Relaxed surfaces of Hf2Zr8NiSb5 (I422)

Miller indices refer to the conventional cell with roughly a = 11.1 Å, c = 5.5 Å. A slab's termination, or an adsorbate's site, needn't be the most stable one. Unless it was free, the lattice is the bulk crystal's, which may come from another functional.

A (001) slab (8 Hf, 4 Ni, 20 Sb and 32 Zr atoms), relaxed in r2SCAN with the first 32 atoms held:
64
Lattice="11.111 0 0 0 11.111 0 0 0 24.7209" pbc="T T F"
Zr 2.401 0.856 10.341
Sb 7.359 1.803 10.304
Zr 10.255 2.401 10.341
Zr 4.699 3.154 10.267
Sb 1.803 3.752 10.304
Zr 7.957 4.699 10.267
Zr 3.154 6.412 10.267
Sb 9.308 7.359 10.304
Zr 6.412 7.957 10.267
Zr 0.856 8.71 10.341
Sb 3.752 9.308 10.304
Zr 8.71 10.255 10.341
Ni 0 0 11.687
Hf 5.556 0 11.687
Hf 0 5.556 11.687
Sb 5.556 5.556 11.687
Zr 8.71 0.856 13.034
Zr 0.856 2.401 13.034
Zr 10.255 8.71 13.034
Zr 2.401 10.255 13.034
Sb 3.752 1.803 13.071
Zr 6.412 3.154 13.107
Sb 9.308 3.752 13.071
Zr 3.154 4.699 13.107
Zr 7.957 6.412 13.107
Sb 1.803 7.359 13.071
Zr 4.699 7.957 13.107
Sb 7.359 9.308 13.071
Sb 0 0 14.454
Hf 5.556 0 14.454
Hf 0 5.556 14.454
Ni 5.556 5.556 14.454
Sb 3.746 1.833 7.408
Sb 9.278 3.746 7.408
Sb 1.833 7.365 7.408
Sb 7.365 9.278 7.408
Zr 8.582 0.85 7.745
Zr 0.85 2.529 7.745
Zr 10.261 8.582 7.745
Zr 2.529 10.261 7.745
Zr 6.361 3.229 7.77
Zr 3.229 4.75 7.77
Zr 7.882 6.361 7.77
Zr 4.75 7.882 7.77
Hf 5.556 0 8.716
Hf 0 5.556 8.716
Sb 0 0 8.829
Ni 5.556 5.556 8.861
Zr 4.765 3.116 15.746
Zr 7.995 4.765 15.746
Zr 3.116 6.346 15.746
Zr 6.346 7.995 15.746
Zr 2.431 0.777 15.83
Zr 10.334 2.431 15.83
Zr 0.777 8.68 15.83
Zr 8.68 10.334 15.83
Sb 7.426 1.869 15.862
Sb 1.869 3.685 15.862
Sb 9.242 7.426 15.862
Sb 3.685 9.242 15.862
Ni 0 0 16.957
Hf 5.556 0 17.108
Hf 0 5.556 17.108
Sb 5.556 5.556 17.13

A (411) slab (10 Hf, 5 Ni, 25 Sb and 40 Zr atoms), relaxed in r2SCAN with the first 24 atoms held:
80
Lattice="11.4292 0 0 1.3819 12.3356 0 0 0 26.0835" pbc="T T F"
Sb 11.115 8.525 11.06
Hf 2.7 4.701 11.209
Sb 3.391 10.869 11.209
Zr 7.962 9.283 11.315
Zr 6.805 1.625 12.346
Ni 0 0 12.42
Hf 0.691 6.168 12.42
Sb 3.705 2.344 12.569
Zr 10.25 11.064 12.786
Zr 5.174 9.261 12.868
Zr 9.139 4.298 12.983
Sb 3.449 6.862 12.994
Sb 7.353 6.94 13.058
Zr 1.609 9.543 13.101
Zr 0.605 2.699 13.233
Zr 5.682 4.502 13.151
Sb 7.097 11.458 13.483
Sb 9.42 1.466 13.631
Hf 10.111 7.634 13.631
Zr 3.943 12.216 13.738
Ni 7.41 2.933 14.843
Zr 2.786 4.558 14.768
Hf 8.101 9.1 14.843
Sb 11.115 5.277 14.991
Hf 10.156 12.125 7.628
Sb 1.592 9.089 7.695
Zr 4.524 8.355 7.913
Sb 11.357 1.045 8.093
Sb 4.08 1.14 8.109
Ni 9.383 6.265 8.055
Zr 9.669 3.704 8.248
Zr 6.809 5.12 8.159
Zr 7.188 10.966 8.167
Zr 1.821 3.345 8.349
Sb 7.384 8.026 8.42
Zr 10.063 9.165 8.437
Zr 3.602 11.235 8.394
Sb 3.69 5.622 8.573
Hf 6.927 1.776 8.705
Zr 12.038 6.31 8.825
Hf 4.784 3.247 9.995
Ni 5.337 9.468 9.988
Zr 12.172 11.042 10.006
Sb 9.096 11.757 10.212
Zr 9.137 6.378 10.431
Zr 2.738 8.131 10.38
Zr 1.713 1.366 10.554
Sb 7.529 3.889 10.619
Zr 5.659 6.68 10.631
Zr 9.692 1.578 10.686
Sb 11.353 4.029 10.651
Zr 6.024 12.109 10.79
Zr 4.813 1.655 15.205
Zr 12.594 12.184 15.337
Zr 5.174 7.244 15.387
Sb 10.917 9.743 15.419
Zr 7.621 0.14 15.549
Sb 3.323 9.894 15.473
Zr 1.672 7.446 15.604
Zr 8.036 5.628 15.696
Sb 1.695 2.055 15.856
Sb 5.359 4.379 16.037
Zr 10.033 2.824 16.12
Hf 6.066 10.561 16.084
Ni 3.442 5.92 17.235
Zr 10.198 7.472 17.236
Hf 3.926 12.063 17.337
Zr 7.208 2.727 17.514
Sb 7.149 8.207 17.499
Zr 0.933 4.71 17.617
Zr 9.06 10.435 17.703
Zr 1.234 10.206 17.768
Sb 5.417 0.399 17.894
Sb 9.506 0.46 17.907
Zr 3.59 2.923 17.913
Zr 4.084 8.51 17.929
Sb 9.248 4.742 18.379
Zr 6.287 5.617 18.36
Hf 0.666 1.673 18.459
Sb 1.452 7.393 18.626

A (101) slab (6 Hf, 3 Ni, 15 Sb and 24 Zr atoms), relaxed in r2SCAN with the first 16 atoms held:
48
Lattice="8.3296 0 0 0.9191 8.2788 0 0 0 29.0965" pbc="T T F"
Zr 3.539 7.401 12.453
Sb 7.489 4.284 12.842
Zr 1.478 2.472 13.142
Ni 0 0 13.277
Hf 4.624 4.139 13.277
Zr 6.629 7.083 13.412
Sb 4.165 1.308 13.711
Zr 1.502 5.578 14.1
Zr 6.852 1.9 14.864
Sb 4.165 6.148 15.319
Zr 1.725 0.395 15.553
Hf 3.705 3.317 15.754
Sb 8.33 7.456 15.754
Zr 6.828 4.962 15.955
Sb 0.841 3.172 16.188
Zr 4.766 0.033 16.643
Zr 4.279 0.723 7.675
Sb 0.9 5.919 7.924
Hf 6.34 6.079 8.187
Zr 3.213 4.039 8.323
Zr 7.511 0.409 8.588
Ni 2.132 1.626 8.585
Sb 5.984 2.984 8.566
Zr 3.391 7.108 9.159
Zr 8.639 3.521 9.797
Sb 5.995 7.805 10.428
Zr 3.587 2.064 10.664
Hf 5.532 4.966 10.719
Sb 0.922 0.793 10.826
Zr 8.626 6.572 10.971
Sb 2.646 4.806 11.265
Zr 6.623 1.69 11.675
Zr 1.697 5.714 17.435
Sb 5.64 2.66 17.767
Zr 7.964 0.901 18.066
Ni 7.491 6.637 18.211
Hf 2.775 2.494 18.303
Zr 4.877 5.489 18.419
Sb 3.212 7.949 18.542
Zr 7.848 4.028 19.217
Zr 4.911 0.265 19.794
Zr 9.004 7.077 20.327
Sb 2.179 4.462 20.394
Zr 4.902 3.36 20.644
Hf 1.826 1.401 20.783
Sb 7.3 1.589 21.042
Sb 6.419 5.849 21.109
Zr 3.707 6.77 21.209

A (321) slab (8 Hf, 4 Ni, 20 Sb and 32 Zr atoms), relaxed in r2SCAN with the first 32 atoms held:
64
Lattice="8.3296 0 0 3.7343 15.2315 0 0 0 24.7537" pbc="T T F"
Sb 2.327 7.813 10.192
Hf 3.705 3.144 10.358
Ni 5.572 10.76 10.358
Zr 7.993 6.499 10.481
Zr 7.298 13.067 10.472
Zr 1.478 0.411 10.609
Sb 9.17 3.536 10.594
Zr 8.192 9.764 11.033
Zr 10.339 14.051 11.064
Zr 6.852 1.965 11.545
Sb 5.651 4.988 11.468
Zr 4.989 8.173 11.489
Zr 2.952 10.629 11.554
Hf 2.786 5.38 11.704
Sb 4.653 12.996 11.704
Sb 4.165 0.711 11.869
Sb 8.818 12.285 12.885
Ni 0 0 13.05
Hf 1.867 7.616 13.05
Zr 1.725 2.307 13.164
Zr 6.155 10.971 13.173
Zr 7.969 4.882 13.301
Sb 7.332 8.008 13.286
Zr 6.354 14.236 13.725
Zr 4.766 3.291 13.757
Zr 5.014 6.437 14.237
Sb 3.813 9.459 14.16
Zr 3.151 12.644 14.181
Zr 9.444 15.101 14.246
Sb 7.411 2.236 14.396
Hf 9.278 9.852 14.396
Sb 2.327 5.183 14.561
Sb 4.143 3.526 7.445
Sb 9.958 10.837 7.487
Zr 9.17 8.091 7.825
Sb 6.453 14.258 7.849
Zr 1.659 2.036 8.08
Ni 7.486 5.991 8.119
Zr 6.888 11.233 8.1
Zr 1.691 5.12 8.32
Hf 9.277 13.368 8.345
Zr 3.979 9.561 8.602
Sb 7.422 0.483 8.68
Zr 6.86 3.602 8.726
Sb 6.522 8.406 8.747
Zr 4.711 6.08 8.911
Zr 4.079 12.727 8.864
Hf 4.597 0.92 8.959
Ni 6.265 4.465 15.741
Zr 0.538 0.196 15.824
Zr 8.327 6.881 15.777
Hf 8.419 12.064 15.811
Zr 6.212 9.428 15.961
Sb 5.586 12.516 16.069
Zr 8.689 3.827 16.369
Zr 3.004 7.781 16.377
Hf 7.434 14.847 16.419
Zr 5.783 1.88 16.731
Zr 3.072 10.96 16.663
Zr 3.952 4.685 16.839
Sb 10.238 13.998 16.928
Sb 2.653 2.113 16.973
Sb 5.744 6.823 17.216
Sb 8.946 9.452 17.297

A (210) slab (10 Hf, 5 Ni, 25 Sb and 40 Zr atoms), relaxed in r2SCAN:
80
Lattice="5.5337 0 0 0 24.845 0 0 0 26.5507" pbc="T T F"
Sb 4.125 19.91 7.482
Zr 1.418 10.723 7.802
Zr 1.397 13.989 7.817
Sb 4.148 0.698 8.082
Sb 2.776 4.997 8.066
Sb 4.151 9.063 8.067
Zr 1.17 2.538 8.179
Hf 0.004 17.491 8.419
Hf 2.753 17.489 8.435
Zr 4.151 22.624 8.436
Zr 1.319 7.562 8.606
Zr 4.172 12.028 8.601
Ni 0.004 4.922 8.688
Zr 1.41 20.604 8.845
Sb 4.157 14.974 8.928
Zr 1.523 24.168 9.157
Zr 4.083 3.071 9.991
Zr 4.158 6.763 10.071
Sb 1.418 12.388 10.151
Zr 4.08 19.852 10.529
Hf 0.014 9.895 10.654
Hf 2.787 9.874 10.654
Zr 1.358 15.287 10.653
Zr 1.354 4.617 10.779
Sb 1.354 18.309 10.768
Ni 2.783 22.351 10.793
Sb 1.368 1.638 10.888
Sb 0.081 22.317 10.859
Zr 4.158 0.016 11.107
Sb 1.384 7.482 11.527
Zr 4.231 13.218 11.456
Zr 4.172 16.769 11.509
Sb 4.137 4.891 12.417
Zr 1.439 20.524 12.678
Zr 1.427 24.124 12.695
Zr 1.341 12.394 13.022
Sb 4.16 10.737 13.128
Zr 4.132 7.755 13.189
Hf 2.755 2.484 13.275
Hf 5.522 2.484 13.275
Sb 2.725 14.907 13.275
Ni 5.531 14.907 13.275
Sb 4.16 19.077 13.423
Zr 4.132 22.059 13.362
Zr 1.341 17.42 13.529
Zr 1.427 5.69 13.856
Zr 1.439 9.29 13.873
Sb 4.137 0.078 14.134
Zr 4.172 13.045 15.042
Sb 1.384 22.332 15.024
Zr 4.231 16.596 15.095
Zr 4.158 4.953 15.444
Sb 1.368 3.331 15.662
Sb 0.081 7.497 15.692
Zr 1.354 0.352 15.772
Ni 2.783 7.463 15.757
Sb 1.354 11.505 15.783
Zr 1.358 14.527 15.898
Hf 0.014 19.919 15.896
Hf 2.787 19.94 15.896
Zr 4.08 9.962 16.022
Sb 1.418 17.426 16.4
Zr 4.158 23.051 16.479
Zr 4.083 1.898 16.56
Zr 1.523 5.646 17.394
Sb 4.157 14.84 17.623
Zr 1.41 9.21 17.705
Ni 0.004 0.047 17.863
Zr 1.319 22.252 17.945
Zr 4.172 17.786 17.95
Zr 4.151 7.19 18.115
Hf 0.004 12.323 18.131
Hf 2.753 12.325 18.116
Zr 1.17 2.431 18.372
Sb 4.148 4.271 18.468
Sb 4.151 20.751 18.484
Sb 2.776 24.817 18.484
Zr 1.397 15.825 18.733
Zr 1.418 19.091 18.749
Sb 4.125 9.904 19.069

A (100) slab (4 Hf, 2 Ni, 10 Sb and 16 Zr atoms), relaxed in r2SCAN:
32
Lattice="5.5337 0 0 0 11.111 0 0 0 25.3578" pbc="T T F"
Zr 4.231 0.692 7.763
Zr 1.303 10.419 7.763
Sb 4.178 3.574 8.06
Sb 1.355 7.537 8.06
Zr 1.383 2.366 8.912
Zr 4.151 8.745 8.912
Hf 0 5.556 9.779
Hf 2.767 5.556 9.753
Ni 0 0 10.05
Sb 2.767 0 10.086
Zr 4.244 2.367 10.832
Zr 1.29 8.744 10.832
Sb 1.417 3.737 11.584
Sb 4.116 7.374 11.584
Zr 1.337 0.865 12.429
Zr 4.197 10.246 12.429
Zr 4.104 4.691 12.929
Zr 1.43 6.42 12.929
Sb 4.184 1.819 13.774
Sb 1.349 9.292 13.774
Zr 1.477 3.189 14.526
Zr 4.056 7.922 14.526
Sb 0 5.556 15.272
Ni 2.767 5.556 15.308
Hf 0 0 15.604
Hf 2.767 0 15.579
Zr 4.15 3.189 16.446
Zr 1.384 7.922 16.446
Sb 1.412 1.982 17.298
Sb 4.122 9.129 17.298
Zr 1.464 4.864 17.595
Zr 4.07 6.247 17.595

A (411) slab (10 Hf, 5 Ni, 25 Sb and 40 Zr atoms), relaxed in r2SCAN with the first 28 atoms held:
80
Lattice="11.4292 0 0 1.3819 12.3356 0 0 0 27.0074" pbc="T T F"
Zr 6.858 5.199 11.394
Zr 1.782 3.396 11.475
Sb 11.486 0.997 11.601
Zr 7.13 10.768 11.59
Sb 3.962 1.074 11.665
Zr 9.647 3.678 11.709
Zr 10.025 9.169 11.841
Zr 3.672 10.972 11.759
Sb 3.705 5.592 12.09
Hf 6.719 1.769 12.239
Sb 7.41 7.937 12.239
Zr 11.981 6.351 12.346
Zr 12.206 11.028 13.376
Hf 4.71 3.235 13.45
Ni 5.401 9.403 13.45
Sb 9.106 11.747 13.599
Zr 2.839 8.131 13.817
Zr 9.193 6.328 13.898
Zr 1.729 1.365 14.013
Sb 7.467 3.93 14.024
Sb 11.372 4.007 14.088
Zr 5.628 6.611 14.131
Zr 9.7 1.569 14.182
Zr 6.006 12.102 14.263
Sb 11.115 8.525 14.513
Hf 2.7 4.701 14.662
Sb 3.391 10.869 14.662
Zr 7.962 9.283 14.768
Zr 8.687 0.586 7.888
Hf 2.765 9.15 8.646
Sb 5.655 6.087 8.716
Zr 8.633 5.359 8.911
Zr 10.812 2.174 9.066
Ni 2.026 3.314 9.085
Sb 5.337 10.407 9.143
Sb 9.484 10.397 9.126
Zr 11.239 7.974 9.187
Zr 5.959 0.353 9.293
Zr 2.332 0.757 9.269
Zr 2.685 6.207 9.448
Zr 7.617 8.214 9.422
Sb 11.447 5.052 9.517
Sb 7.717 2.69 9.655
Hf 12.311 11.189 9.67
Zr 4.629 3.356 9.852
Hf 8.757 0.271 10.979
Ni 9.374 6.508 11.033
Zr 4.767 8.08 11.018
Sb 1.682 8.84 11.237
Zr 6.882 1.625 15.789
Hf 12.11 6.174 15.924
Ni 1.438 12.333 15.905
Sb 3.733 2.371 16.015
Zr 10.249 11.178 16.241
Zr 5.189 9.246 16.346
Zr 9.164 4.354 16.414
Sb 3.485 6.839 16.448
Sb 7.335 6.993 16.48
Zr 5.684 4.549 16.611
Zr 1.577 9.53 16.567
Zr 0.682 2.734 16.74
Sb 7.097 11.443 16.837
Hf 10.078 7.658 17.115
Zr 4.033 12.215 17.104
Sb 9.418 1.599 17.343
Ni 7.227 2.955 18.063
Zr 2.817 4.595 18.266
Hf 7.922 9.118 18.387
Sb 11.144 5.156 18.535
Zr 12.756 12.124 18.511
Zr 4.887 1.811 18.663
Zr 1.564 7.476 18.747
Zr 5.248 7.292 18.789
Zr 8.106 5.727 18.931
Sb 3.461 9.835 18.906
Sb 10.819 9.865 18.912
Zr 8.862 12.291 18.918
Sb 1.956 1.775 19.362
Hf 6.015 11.127 19.438
Sb 5.548 4.466 19.651

A (312) slab (10 Hf, 5 Ni, 25 Sb and 40 Zr atoms), relaxed in r2SCAN with the first 30 atoms held:
80
Lattice="8.3296 0 0 -3.6763 18.8649 0 0 0 25.4758" pbc="T T F"
Zr 4.791 7.358 10.825
Hf 3.705 3.994 10.887
Zr 0.806 10.024 10.89
Hf 1.867 13.427 10.887
Sb 4.165 1.148 11.211
Sb 0.841 4.248 11.268
Zr 6.852 2.421 11.455
Zr 3.847 10.66 11.848
Zr 4.07 16.043 11.888
Ni 0 0 11.973
Sb -1.838 9.432 11.973
Zr -1.28 12.293 12.117
Zr -1.056 17.676 12.157
Zr -0.336 6.973 12.434
Sb 5.651 5.185 12.679
Sb 2.327 8.284 12.736
Zr 2.033 18.234 12.998
Zr 1.725 2.036 13.064
Hf 2.786 5.438 13.06
Hf 0.948 14.871 13.06
Sb 1.408 12.025 13.384
Sb -1.917 15.124 13.442
Zr 4.095 13.297 13.628
Zr 4.766 2.672 14.021
Sb 7.411 1.444 14.147
Zr 4.989 8.054 14.062
Ni 5.572 10.877 14.147
Zr -0.361 4.305 14.291
Zr -0.137 9.687 14.331
Zr -3.093 17.85 14.608
Sb 0.027 6.541 7.502
Zr -2.479 13.231 7.711
Zr 5.714 7.731 7.909
Zr 0.309 9.387 8
Zr 0.817 14.837 8.014
Ni -1.654 15.636 8.013
Zr 1.45 4.103 8.3
Sb 4.092 5.345 8.341
Sb 7.419 2.32 8.398
Hf 3.014 12.18 8.536
Hf 4.547 2.328 8.648
Zr 3.801 15.237 8.751
Zr -0.068 18.028 8.839
Sb 3.208 9.292 8.964
Sb -0.006 12.191 9.035
Zr 5.906 10.518 9.376
Zr 6.802 5.121 9.603
Sb -2.796 17.482 9.616
Zr 2.916 18.691 9.717
Ni -0.896 7.997 9.781
Zr 1.523 1.472 9.955
Zr 1.736 6.793 9.972
Zr -1.211 14.989 10.334
Sb 4.735 13.187 10.591
Sb 1.454 16.295 10.598
Sb 2.902 16.055 14.792
Sb 3.214 0.352 14.909
Hf 1.809 6.854 15.219
Zr -1.072 12.948 15.248
Zr 2.914 10.364 15.343
Hf 0.019 16.414 15.252
Sb 2.272 3.976 15.62
Sb -1.038 7.115 15.625
Zr 4.909 5.34 15.752
Zr 5.847 0.021 16.236
Zr 1.955 13.641 16.151
Ni 6.456 2.947 16.264
Zr 5.282 15.263 16.414
Zr 0.709 1.649 16.517
Zr 6.019 9.886 16.484
Sb 4.604 12.452 16.565
Sb 3.812 7.979 16.995
Sb 0.407 11.145 17.039
Zr 4.16 2.29 17.153
Zr -0.337 4.692 17.182
Hf 0.94 8.457 17.263
Hf -0.719 18.022 17.512
Sb -0.434 14.924 17.727
Zr 2.109 16.295 17.692
Sb 4.663 17.92 17.727

A (111) slab (10 Hf, 5 Ni, 25 Sb and 40 Zr atoms), relaxed in r2SCAN with the first 28 atoms held:
80
Lattice="12.4128 0 0 -2.467 12.1651 0 0 0 25.7116" pbc="T T F"
Zr 4.657 3.365 10.827
Sb 9.671 0.461 11.425
Sb 3.976 8.678 11.425
Zr -1.367 8.29 12.024
Zr 8.956 5.801 12.084
Sb 5.209 0.815 12.219
Zr 3.457 5.911 12.331
Zr -0.166 1.547 12.391
Hf 0 5.074 12.556
Ni 6.206 5.074 12.556
Sb -1.233 11.157 12.556
Hf 4.973 11.157 12.556
Zr 1.549 10.293 12.722
Zr 7.573 2.546 12.782
Sb 2.231 3.25 12.894
Zr 6.373 7.913 13.028
Zr 8.397 10.456 13.089
Sb 10.182 3.604 13.687
Sb 0.997 7.552 13.687
Zr 2.75 0.727 14.347
Zr 4.839 3.216 14.286
Sb 8.949 7.906 14.481
Zr 9.663 0.837 14.593
Zr 3.573 8.638 14.653
Ni 0 0 14.818
Hf 6.206 0 14.818
Hf -1.233 6.083 14.818
Sb 4.973 6.083 14.818
Sb 1.269 9.069 7.632
Sb 5.2 10.955 7.633
Zr 11.34 3.911 7.803
Zr 1.007 6.126 7.834
Zr 6.137 3.802 7.949
Hf 2.376 3.068 7.976
Hf 7.762 9.003 8.053
Zr -0.324 11.494 8.178
Zr 9.851 0.605 8.293
Sb 4.558 1.267 8.299
Ni 8.772 3.006 8.308
Zr 4.018 8.365 8.389
Zr 8.83 5.943 8.513
Zr -1.525 8.412 8.606
Sb 3.631 5.486 9.004
Sb 0.175 1.535 9.114
Zr 7.232 1.193 9.735
Zr 2.722 10.826 9.733
Sb -1.038 5.916 10.02
Zr 6.102 6.686 10.079
Zr 9.555 10.937 10.056
Hf 6.265 10.086 10.2
Hf 1.254 4.104 10.257
Ni -0.031 10.268 10.317
Sb 7.436 4.101 10.382
Zr 1.33 7.724 10.418
Zr 10.215 3.223 10.501
Sb 8.477 8.291 10.693
Zr 2.603 0.87 10.751
Zr 7.755 5.233 14.958
Zr -1.113 9.609 15.015
Sb 5.993 10.309 15.109
Zr 0.121 2.86 15.357
Zr 2.161 5.378 15.443
Sb 7.207 2.505 15.881
Sb 1.471 10.699 15.928
Zr 8.567 10.398 16.525
Zr 6.455 7.819 16.643
Sb 2.77 2.757 16.793
Zr 9.746 3.696 16.812
Ni 3.527 7.342 16.801
Zr 0.879 7.922 16.877
Zr 1.405 0.067 17.01
Hf 5.02 1.014 17.09
Zr 5.191 4.452 17.14
Hf 9.822 7.169 17.192
Zr 8.258 0.196 17.304
Zr 3.956 9.944 17.33
Sb 11.065 1.119 17.353
Sb -0.244 5.272 17.417
Sb 7.684 5.576 18.107
Sb -1.462 9.563 18.098

A (211) slab (6 Hf, 3 Ni, 15 Sb and 24 Zr atoms), relaxed in r2SCAN with the first 19 atoms held:
48
Lattice="8.3296 0 0 -2.7572 11.0917 0 0 0 25.7917" pbc="T T F"
Zr 2.952 10.674 10.897
Zr -0.361 4.676 11.197
Zr 4.766 3.021 11.253
Sb 7.411 1.842 11.617
Hf 1.867 7.388 11.617
Sb -0.998 7.711 11.942
Sb 2.327 4.661 12.493
Zr 5.014 5.956 12.483
Sb 3.246 0.866 12.59
Zr -2.174 10.613 12.551
Sb 3.813 8.907 13.141
Ni 6.491 3.684 13.466
Hf 0.948 9.23 13.466
Zr 5.909 0.9 13.935
Zr 0.782 2.554 13.879
Zr -0.113 5.895 14.136
Zr 3.872 3.267 14.594
Zr 6.131 8.36 14.894
Zr 2.928 6.706 14.95
Sb -1.622 9.107 7.686
Zr 1.286 1.024 7.83
Zr 4.129 10.434 8.003
Sb 0.828 4.058 8.116
Hf 3.629 3.503 8.166
Sb 4.246 0.889 8.68
Zr 6.838 2.411 8.881
Zr -0.297 6.886 8.949
Sb 2.274 8.339 8.893
Sb 5.593 5.262 9.409
Ni 0.078 0.131 9.843
Hf 2.747 5.574 9.789
Zr 5.049 8.284 10.103
Zr -0.12 9.937 10.185
Zr 1.761 2.313 10.483
Sb 5.565 5.514 15.207
Hf 0.024 11.072 15.335
Sb 8.232 0.311 15.64
Zr 7.022 3.2 16.138
Zr 3.11 9.664 16.17
Sb 0.484 8.314 16.253
Sb 1.368 4.642 16.538
Sb 4.743 1.485 16.958
Hf 1.886 1.93 17.023
Ni 4.837 7.398 17.084
Zr -1.158 6.224 17.424
Zr 4.227 4.492 17.47
Zr -2.047 9.377 17.62
Zr 2.629 7.121 17.986

A (301) slab (8 Hf, 4 Ni, 20 Sb and 32 Zr atoms), relaxed in r2SCAN with the first 24 atoms held:
64
Lattice="11.111 0 0 5.5555 9.9882 0 0 0 27.0153" pbc="T T F"
Sb 14.863 8.626 11.344
Sb 12.914 5.243 11.425
Zr 11.967 8.324 11.862
Zr 7.957 1.433 12.076
Sb 5.556 3.09 12.154
Hf 11.111 3.09 12.154
Zr 7.957 4.747 12.232
Zr 6.412 7.844 12.447
Sb 1.803 0.937 12.883
Sb 9.308 7.542 12.964
Zr 4.699 0.574 13.36
Zr 3.154 3.794 13.656
Ni 5.556 5.389 13.693
Hf 11.111 5.389 13.693
Zr 14.265 6.985 13.73
Zr 10.255 0.216 14.027
Sb 9.308 3.237 14.422
Sb 12.914 9.841 14.503
Zr 6.412 2.935 14.939
Zr 7.957 6.032 15.154
Sb 5.556 7.689 15.232
Hf 11.111 7.689 15.232
Zr 7.957 9.345 15.31
Zr 11.967 2.455 15.524
Hf 5.953 5.935 7.536
Zr 8.677 4.757 7.602
Zr 8.493 7.768 7.712
Ni 10.863 5.967 7.968
Sb 1.726 0.607 8.26
Zr 4.604 1.151 8.306
Sb 3.812 4.121 8.252
Sb 11.231 8.477 8.689
Zr 12.011 3.664 8.852
Zr 13.581 6.807 9.027
Hf 5.442 8.361 8.998
Zr 7.975 0.248 9.231
Zr 6.445 3.36 9.442
Sb 9.298 2.949 9.892
Sb 7.358 6.383 9.936
Zr 10.29 6.012 10.311
Zr 8.803 9.166 10.537
Ni 5.588 0.809 10.613
Hf 11.107 0.754 10.602
Zr 3.11 2.44 10.663
Zr 4.692 5.63 10.931
Sb 12.926 5.535 15.921
Sb 3.73 2.176 15.994
Zr 4.69 5.155 16.394
Zr 14.234 8.383 16.681
Hf 5.496 0.066 16.768
Ni 5.592 9.947 16.786
Zr 8.775 1.698 16.919
Zr 10.332 4.799 17.077
Sb 7.334 4.358 17.568
Sb 9.336 7.79 17.575
Zr 6.47 7.412 17.912
Zr 2.496 0.585 18.132
Zr 2.444 3.93 18.245
Hf 5.305 2.473 18.347
Zr 12.156 7.206 18.39
Sb 11.183 2.308 18.544
Sb 7.266 0.115 18.994
Zr 15.688 9.582 19.047
Sb 3.899 6.558 19.05

A (101) slab (6 Hf, 3 Ni, 15 Sb and 24 Zr atoms), relaxed in r2SCAN with the first 18 atoms held:
48
Lattice="8.3296 0 0 0.9191 8.2788 0 0 0 29.4052" pbc="T T F"
Zr 6.852 1.9 11.998
Sb 4.165 6.148 12.453
Zr 1.725 0.395 12.687
Hf 3.705 3.317 12.888
Sb 8.33 7.456 12.888
Zr 6.828 4.962 13.089
Sb 0.841 3.172 13.322
Zr 4.766 0.033 13.777
Zr 1.701 5.756 14.541
Sb 5.651 2.638 14.93
Zr 7.969 0.827 15.23
Hf 2.786 2.494 15.365
Ni 7.411 6.633 15.365
Zr 4.791 5.438 15.5
Sb 3.246 7.942 15.799
Zr 7.993 3.933 16.188
Zr 5.014 0.255 16.952
Sb 2.327 4.503 17.407
Sb 6.044 7.784 7.549
Sb 0.849 0.908 7.832
Zr 3.574 1.984 8.004
Hf 5.55 5.038 7.987
Sb 2.642 4.772 8.331
Zr 8.706 6.66 8.386
Zr 6.573 1.748 8.895
Zr 3.534 7.418 9.44
Sb 7.503 4.307 10.02
Zr 1.482 2.461 10.3
Hf 4.632 4.115 10.394
Ni 9.238 8.273 10.372
Zr 6.581 7.063 10.547
Sb 4.144 1.278 10.884
Zr 1.521 5.604 11.217
Zr 0.83 7.057 17.692
Sb 6.528 5.801 17.811
Hf 1.888 1.653 17.935
Zr 4.983 3.311 17.98
Sb 7.336 1.551 18.245
Zr 3.887 6.705 18.678
Zr 8.285 4.093 19.51
Sb 3.786 0.905 20.092
Zr 7.141 7.449 20.109
Ni 5.622 4.861 20.189
Zr 2.994 3.776 20.314
Hf 0.718 1.008 20.48
Sb 1.554 6.377 20.8
Zr 6.163 2.497 20.932
Zr 4.475 6.443 21.561
